Relaxed structures: Fm-3m LiBr(100) on C2/c Li3TaO4(001)

5 cells of LiBr(100) on 2 of Li3TaO4(001), with [031] along [100]; the film is strained by −1.7% and −2.0% in the plane and +1.5% along its normal. The learned potential PET-MAD placed the film on the substrate, for up to three pairs of terminations. DFT then relaxed up to 6 Å on each side of the interface, with the rest of the substrate held and the rest of the film rigid, and the same atoms of each slab alone.

The interface (35 Br, 95 Li, 80 O and 20 Ta atoms), relaxed in r2SCAN+rVV10:
230
Lattice="5.9516 5.9714 0 -5.9912 5.9714 0 0 0 51.84" pbc="T T F"
O -0.949 3.635 6.638
O -0.969 9.607 6.638
O -3.479 6.938 6.682
O 2.492 6.938 6.682
Li 0.892 2.075 6.843
Li 0.873 8.047 6.843
Li 0.328 5.115 6.919
Li -2.321 5.215 6.889
Li 3.65 5.215 6.889
Li 0.308 11.086 6.919
O -0.701 0.812 7.047
O -0.721 6.783 7.047
Ta -2.029 2.138 7.112
O -3.65 3.66 7.125
O 2.321 3.66 7.125
Ta -2.049 8.109 7.112
O -2.255 2.321 8.993
Ta 2.016 3.764 9.022
O 0.756 5.145 8.981
Li -3.846 6.714 8.964
Li 2.125 6.714 8.964
O -2.275 8.293 8.993
Ta 1.996 9.735 9.022
O 0.736 11.117 8.981
Li -0.452 0.715 9.063
O 0.841 2.291 9.117
Li -0.472 6.687 9.063
O 0.821 8.263 9.117
Li -0.775 3.753 9.208
O -2.344 5.139 9.154
O 3.627 5.139 9.154
Li -0.795 9.725 9.208
O -3.632 3.819 11.02
O 2.339 3.819 11.02
Li 0.757 1.998 11.106
Ta -2.261 5.429 11.116
Ta 3.711 5.429 11.116
O -0.824 6.645 11.06
O 5.147 6.645 11.06
Li 0.737 7.97 11.106
Li -2.291 8.23 11.06
Li 3.681 8.23 11.06
O -0.828 3.833 11.215
Li -5.246 5.319 11.225
Li 0.726 5.319 11.225
O -3.675 6.668 11.175
O 2.296 6.668 11.175
O -0.848 9.804 11.215
O 0.669 2.297 13.122
Li 2.236 3.648 13.089
O -2.173 5.127 13.08
O 3.798 5.127 13.08
O 0.65 8.268 13.122
Li 2.216 9.62 13.089
O -2.179 2.3 13.226
Ta -0.755 3.532 13.17
Li -3.76 6.976 13.177
Li 2.211 6.976 13.177
O -2.199 8.271 13.226
Ta -0.775 9.503 13.17
O 0.639 5.145 13.268
Li -0.758 6.706 13.273
Li 5.213 6.706 13.273
O 0.619 11.117 13.268
O -0.673 3.829 15.135
Li -2.239 5.22 15.131
Li 3.733 5.22 15.131
O -0.693 9.8 15.135
Ta -5.036 5.227 15.234
Ta 0.936 5.227 15.234
O -3.809 6.656 15.178
O 2.163 6.656 15.178
Li -2.519 8.221 15.226
Li 3.452 8.221 15.226
O -0.645 0.669 15.324
Li 0.829 2.236 15.315
O -3.796 3.807 15.281
O 2.175 3.807 15.281
O -0.665 6.641 15.324
Li 0.809 8.208 15.315
Li -0.844 3.74 17.205
O 0.63 5.307 17.195
O -2.21 8.14 17.238
O 3.761 8.14 17.238
Li -0.864 9.711 17.205
O 0.61 11.278 17.195
Li -3.487 3.726 17.293
Li 2.484 3.726 17.293
O -2.198 5.292 17.341
O 3.774 5.292 17.341
Ta -0.97 6.72 17.285
Ta 5.001 6.72 17.285
O 0.658 2.147 17.384
Li -3.768 6.727 17.388
Li 2.204 6.727 17.388
O 0.639 8.119 17.384
Li -5.248 5.242 19.246
Li 0.723 5.242 19.246
O -0.654 0.831 19.251
Ta 0.74 2.445 19.35
O 2.164 3.676 19.294
Li -2.246 4.971 19.342
Li 3.725 4.971 19.342
O -0.674 6.802 19.251
Ta 0.72 8.416 19.35
O 2.144 9.648 19.294
Li -2.251 2.328 19.43
O -0.685 3.679 19.397
O -3.833 6.82 19.44
O 2.139 6.82 19.44
Li -2.271 8.299 19.43
O -0.704 9.651 19.397
O 0.798 2.135 21.299
O -2.332 5.267 21.348
Li -0.75 6.616 21.301
Li 5.202 6.638 21.293
O 0.805 8.121 21.312
Li -0.777 3.942 21.406
O 3.644 5.295 21.367
Ta -3.752 6.51 21.386
Ta 2.227 6.54 21.419
Li -0.778 9.954 21.414
Li 2.242 3.733 21.462
O -5.183 5.288 21.452
O 0.811 5.298 21.47
O -2.397 8.123 21.475
O 3.619 8.144 21.548
Li 2.227 9.676 21.481
Li 0.756 2.237 23.256
O -3.687 6.792 23.349
O -0.808 3.67 23.419
Li -2.164 5.19 23.387
O 2.321 6.839 23.382
Li 0.732 8.197 23.429
O -0.88 9.614 23.356
Li 0.442 5.211 23.486
Li 3.879 5.231 23.494
O -0.841 6.74 23.499
Ta -2.073 8.152 23.468
Li 0.53 11.271 23.492
O -0.755 0.836 23.585
Ta -2.004 2.228 23.555
O 2.195 3.587 23.584
O -3.608 3.749 23.627
O -2.28 8.289 25.364
Ta 2.162 3.935 25.468
O 0.771 5.206 25.498
Li 2.146 6.782 25.457
O 0.796 8.277 25.534
O 3.601 8.279 25.464
Li -0.807 9.677 25.456
Ta 1.999 9.76 25.517
O 0.661 11.055 25.472
O 3.651 5.09 25.595
Li -0.478 6.838 25.554
Li 5.155 6.31 25.672
Li -3.652 6.845 25.905
Li -0.883 3.967 26.067
O -2.624 4.996 26.235
O 1.31 2.574 26.431
Li -2.791 5.173 28.136
Li 1.468 2.588 28.302
Br 1.726 8.86 28.494
Br -5.658 6.274 28.618
Br -1.842 7.572 28.59
Br 2.751 5.16 28.683
Br -0.691 3.944 28.774
Li 0.466 6.36 28.938
Li 4.005 7.54 28.908
Li -0.826 9.961 28.942
Li 2.79 5.119 31.412
Li -5.481 6.365 31.356
Li -2.006 7.535 31.378
Br 1.644 2.761 31.452
Li -0.745 3.974 31.46
Br -3.128 5.172 31.452
Br 0.451 6.412 31.479
Br 3.999 7.54 31.474
Li 1.671 8.826 31.514
Br -0.761 9.934 31.474
Li 1.649 2.786 34.211
Br -0.743 3.98 34.211
Li -3.136 5.175 34.211
Br 2.836 5.175 34.211
Br -5.528 6.369 34.211
Li 0.443 6.369 34.211
Br -1.949 7.563 34.211
Li 4.022 7.563 34.211
Br 1.629 8.758 34.211
Li -0.763 9.952 34.211
Br 1.649 2.786 36.973
Li -0.743 3.98 36.973
Br -3.136 5.175 36.973
Li 2.836 5.175 36.973
Li -5.528 6.369 36.973
Br 0.443 6.369 36.973
Li -1.949 7.563 36.973
Br 4.022 7.563 36.973
Li 1.629 8.758 36.973
Br -0.763 9.952 36.973
Li 1.649 2.786 39.735
Br -0.743 3.98 39.735
Li -3.136 5.175 39.735
Br 2.836 5.175 39.735
Br -5.528 6.369 39.735
Li 0.443 6.369 39.735
Br -1.949 7.563 39.735
Li 4.022 7.563 39.735
Br 1.629 8.758 39.735
Li -0.763 9.952 39.735
Br 1.648 2.792 42.448
Br -3.137 5.181 42.448
Br 0.442 6.375 42.448
Br 4.021 7.569 42.448
Br -0.764 9.958 42.448
Li -0.736 3.994 42.541
Li 2.843 5.189 42.541
Li -5.521 6.383 42.541
Li -1.942 7.577 42.541
Li 1.637 8.771 42.541
Li 1.652 2.783 45.02
Li -3.133 5.172 45.02
Li 0.446 6.366 45.02
Li 4.025 7.56 45.02
Li -0.76 9.949 45.02
Br -0.745 3.976 45.271
Br 2.834 5.171 45.271
Br -5.53 6.365 45.271
Br -1.951 7.559 45.271
Br 1.628 8.753 45.271

The strained slab of Fm-3m LiBr(100) alone (35 Br and 35 Li atoms), relaxed in r2SCAN+rVV10:
70
Lattice="5.9516 5.9714 0 -5.9912 5.9714 0 0 0 30.24" pbc="T T F"
Br -0.738 3.989 6.815
Br 2.84 5.181 6.818
Br -5.523 6.376 6.817
Br -1.944 7.573 6.817
Br 1.633 8.766 6.819
Li 1.655 2.79 7.073
Li -3.128 5.18 7.077
Li 0.45 6.379 7.073
Li 4.017 7.573 7.074
Li -0.754 9.96 7.074
Li -0.738 3.992 9.537
Li 2.84 5.188 9.537
Li -5.526 6.38 9.538
Li -1.943 7.577 9.533
Br 1.653 2.796 9.645
Br -3.131 5.185 9.647
Br 0.447 6.379 9.648
Br 4.026 7.573 9.648
Li 1.633 8.768 9.558
Br -0.759 9.962 9.649
Li 1.651 2.798 12.365
Br -0.741 3.992 12.365
Li -3.134 5.187 12.365
Br 2.838 5.187 12.365
Br -5.526 6.381 12.365
Li 0.445 6.381 12.365
Br -1.947 7.575 12.365
Li 4.024 7.575 12.365
Br 1.632 8.77 12.365
Li -0.761 9.964 12.365
Br 1.651 2.798 15.127
Li -0.741 3.992 15.127
Br -3.134 5.187 15.127
Li 2.838 5.187 15.127
Li -5.526 6.381 15.127
Br 0.445 6.381 15.127
Li -1.947 7.575 15.127
Br 4.024 7.575 15.127
Li 1.632 8.77 15.127
Br -0.761 9.964 15.127
Li 1.651 2.798 17.889
Br -0.741 3.992 17.889
Li -3.134 5.187 17.889
Br 2.838 5.187 17.889
Br -5.526 6.381 17.889
Li 0.445 6.381 17.889
Br -1.947 7.575 17.889
Li 4.024 7.575 17.889
Br 1.632 8.77 17.889
Li -0.761 9.964 17.889
Br 1.65 2.804 20.602
Br -3.135 5.193 20.602
Br 0.444 6.387 20.602
Br 4.023 7.581 20.602
Br -0.762 9.97 20.602
Li -0.734 4.006 20.694
Li 2.845 5.2 20.694
Li -5.519 6.395 20.694
Li -1.94 7.589 20.694
Li 1.639 8.783 20.694
Li 1.654 2.795 23.174
Li -3.131 5.184 23.174
Li 0.448 6.378 23.174
Li 4.027 7.572 23.174
Li -0.758 9.961 23.174
Br -0.743 3.988 23.425
Br 2.836 5.183 23.425
Br -5.527 6.377 23.425
Br -1.949 7.571 23.425
Br 1.63 8.765 23.425

The interface (35 Br, 95 Li, 80 O and 20 Ta atoms), relaxed in r2SCAN+rVV10:
230
Lattice="5.9516 5.9714 0 -5.9912 5.9714 0 0 0 51.84" pbc="T T F"
O -2.341 5.465 6.62
O 3.631 5.465 6.62
O 0.967 1.977 6.696
O 0.948 7.949 6.696
Li -0.744 0.831 6.826
Li -0.764 6.803 6.826
Li 2.076 3.593 6.916
Li -0.892 4.143 6.926
Li 2.057 9.565 6.916
Li -0.911 10.114 6.926
O -5.174 5.197 7.059
O 0.797 5.197 7.059
Ta -3.845 6.519 7.116
Ta 2.126 6.519 7.116
O -2.349 8.183 7.136
O 3.622 8.183 7.136
Li 0.748 2.277 8.948
Li 0.728 8.248 8.948
Ta -2.023 2.307 9.032
O -0.812 3.726 8.995
O -3.658 6.741 8.999
O 2.314 6.741 8.999
Ta -2.043 8.278 9.032
O -0.832 9.697 8.995
O -0.793 0.869 9.116
Li 0.451 5.229 9.07
O -0.812 6.841 9.116
Li 0.431 11.2 9.07
O -3.654 3.642 9.164
O 2.318 3.642 9.164
Li -2.142 5.285 9.242
Li 3.829 5.284 9.242
O -2.369 8.306 11.028
O 3.602 8.306 11.028
Li -0.503 0.767 11.12
Ta 2.029 3.725 11.125
O 0.794 5.15 11.073
Li -3.842 6.729 11.068
Li -0.523 6.738 11.12
Li 2.13 6.729 11.068
Ta 2.009 9.696 11.125
O 0.774 11.122 11.073
O 0.797 2.309 11.19
Li -0.767 3.742 11.238
O -2.329 5.137 11.229
O 3.643 5.137 11.229
O 0.777 8.28 11.19
Li -0.787 9.714 11.238
Li -2.251 2.259 13.086
O -3.647 3.819 13.09
O 2.324 3.819 13.09
O -0.829 6.665 13.133
O 5.142 6.665 13.133
Li -2.27 8.23 13.086
Li 0.752 1.988 13.181
Ta -2.254 5.432 13.189
Ta 3.718 5.433 13.189
O -3.678 6.667 13.236
O 2.294 6.667 13.236
Li 0.732 7.959 13.181
O -0.835 3.837 13.279
Li -5.244 5.316 13.269
Li 0.727 5.316 13.269
O -0.855 9.809 13.279
O -2.173 5.127 15.15
O 3.798 5.127 15.15
O 0.669 2.297 15.192
Ta -0.755 3.532 15.239
Li 2.236 3.648 15.159
Li -3.76 6.976 15.247
Li 2.211 6.976 15.247
O 0.65 8.268 15.192
Ta -0.775 9.503 15.239
Li 2.216 9.62 15.159
O -2.179 2.3 15.296
O 0.639 5.145 15.338
Li -0.758 6.706 15.343
Li 5.213 6.706 15.343
O -2.199 8.271 15.296
O 0.619 11.117 15.338
O -0.673 3.829 17.205
Li -2.239 5.22 17.201
Li 3.733 5.22 17.201
O -3.809 6.656 17.248
O 2.163 6.656 17.248
O -0.693 9.8 17.205
Ta -5.036 5.227 17.304
Ta 0.936 5.227 17.304
Li -2.519 8.221 17.297
Li 3.452 8.221 17.297
O -0.645 0.669 17.394
Li 0.829 2.236 17.384
O -3.796 3.807 17.351
O 2.175 3.807 17.351
O -0.665 6.641 17.394
Li 0.809 8.208 17.384
Li -0.844 3.74 19.275
O 0.63 5.307 19.265
O -2.21 8.14 19.308
O 3.761 8.14 19.308
Li -0.864 9.711 19.275
O 0.61 11.278 19.265
Li -3.487 3.726 19.363
Li 2.484 3.726 19.363
O -2.198 5.292 19.411
O 3.774 5.292 19.411
Ta -0.97 6.72 19.355
Ta 5.001 6.72 19.355
O 0.658 2.147 19.454
Li -3.768 6.727 19.458
Li 2.204 6.727 19.458
O 0.639 8.119 19.454
O -0.664 0.832 21.315
Li 0.736 5.253 21.314
O -0.669 6.794 21.322
Li 0.701 11.197 21.314
Ta 0.739 2.45 21.405
O 2.155 3.697 21.36
Li -2.238 4.985 21.426
Li 3.716 5.012 21.418
Ta 0.727 8.394 21.434
O 2.146 9.635 21.378
Li -2.256 2.316 21.48
O -0.689 3.68 21.464
O -3.839 6.861 21.491
Li -2.268 8.306 21.47
O -0.694 9.636 21.48
O 2.15 6.818 21.558
Li 5.172 6.654 23.301
O 0.8 2.162 23.367
Li 2.239 3.743 23.377
O -2.356 5.335 23.368
O 3.639 5.279 23.433
Li -0.762 6.593 23.422
O 0.814 8.092 23.396
Li -3.751 3.743 23.511
Li -0.717 3.948 23.498
O -5.22 5.301 23.512
Ta -3.816 6.537 23.482
Li -0.803 10.015 23.503
O 0.815 5.239 23.593
Ta 2.205 6.491 23.562
O 3.72 8.087 23.637
O -2.403 8.255 23.6
O -3.673 6.739 25.378
Ta -2.188 2.453 25.531
O -0.896 3.794 25.478
Li -2.271 5.269 25.464
O 2.279 6.83 25.474
Ta -2.057 8.28 25.486
Li 0.776 8.273 25.48
O 2.278 9.631 25.547
O -0.788 9.673 25.517
O -0.902 6.794 25.616
Li 0.834 10.91 25.578
Li 0.32 5.298 25.672
Li 0.851 2.154 25.896
Li 3.941 5.354 26.08
O -0.989 1.137 26.269
O 2.558 3.185 26.415
Li -0.812 1.31 28.163
Li 2.553 3.033 28.289
Br 2.842 8.716 28.512
Br 0.273 4.168 28.628
Br -4.409 6.317 28.605
Br -0.863 7.706 28.695
Br 3.905 5.179 28.793
Li 1.528 6.448 28.925
Li -2.022 5.28 28.952
Li 0.32 9.992 28.959
Li 0.362 3.994 31.371
Li -4.453 6.485 31.391
Li -0.905 7.669 31.426
Br -0.826 1.642 31.467
Br 2.729 2.849 31.472
Br -2.046 5.229 31.487
Li 3.931 5.234 31.479
Br 1.523 6.451 31.489
Li 2.806 8.775 31.53
Br 0.385 10.002 31.497
Li -0.825 1.651 34.228
Li 2.753 2.846 34.228
Br 0.361 4.04 34.228
Li -2.031 5.234 34.228
Br 3.94 5.234 34.228
Br -4.424 6.429 34.228
Li 1.547 6.429 34.228
Br -0.845 7.623 34.228
Br 2.734 8.817 34.228
Li 0.341 10.011 34.228
Br -0.825 1.651 36.989
Br 2.753 2.846 36.989
Li 0.361 4.04 36.989
Br -2.031 5.234 36.989
Li 3.94 5.234 36.989
Li -4.424 6.429 36.989
Br 1.547 6.429 36.989
Li -0.845 7.623 36.989
Li 2.734 8.817 36.989
Br 0.341 10.011 36.989
Li -0.825 1.651 39.751
Li 2.753 2.846 39.751
Br 0.361 4.04 39.751
Li -2.031 5.234 39.751
Br 3.94 5.234 39.751
Br -4.424 6.429 39.751
Li 1.547 6.429 39.751
Br -0.845 7.623 39.751
Br 2.734 8.817 39.751
Li 0.341 10.011 39.751
Br -0.826 1.657 42.464
Br 2.753 2.852 42.464
Br -2.033 5.24 42.464
Br 1.546 6.434 42.464
Br 0.34 10.017 42.464
Li 0.368 4.054 42.557
Li 3.947 5.248 42.557
Li -4.417 6.442 42.557
Li -0.838 7.637 42.557
Li 2.741 8.831 42.557
Li -0.823 1.649 45.037
Li 2.756 2.843 45.037
Li -2.029 5.231 45.037
Li 1.55 6.426 45.037
Li 0.344 10.008 45.037
Br 0.36 4.036 45.288
Br 3.938 5.23 45.288
Br -4.425 6.425 45.288
Br -0.847 7.619 45.288
Br 2.732 8.813 45.288
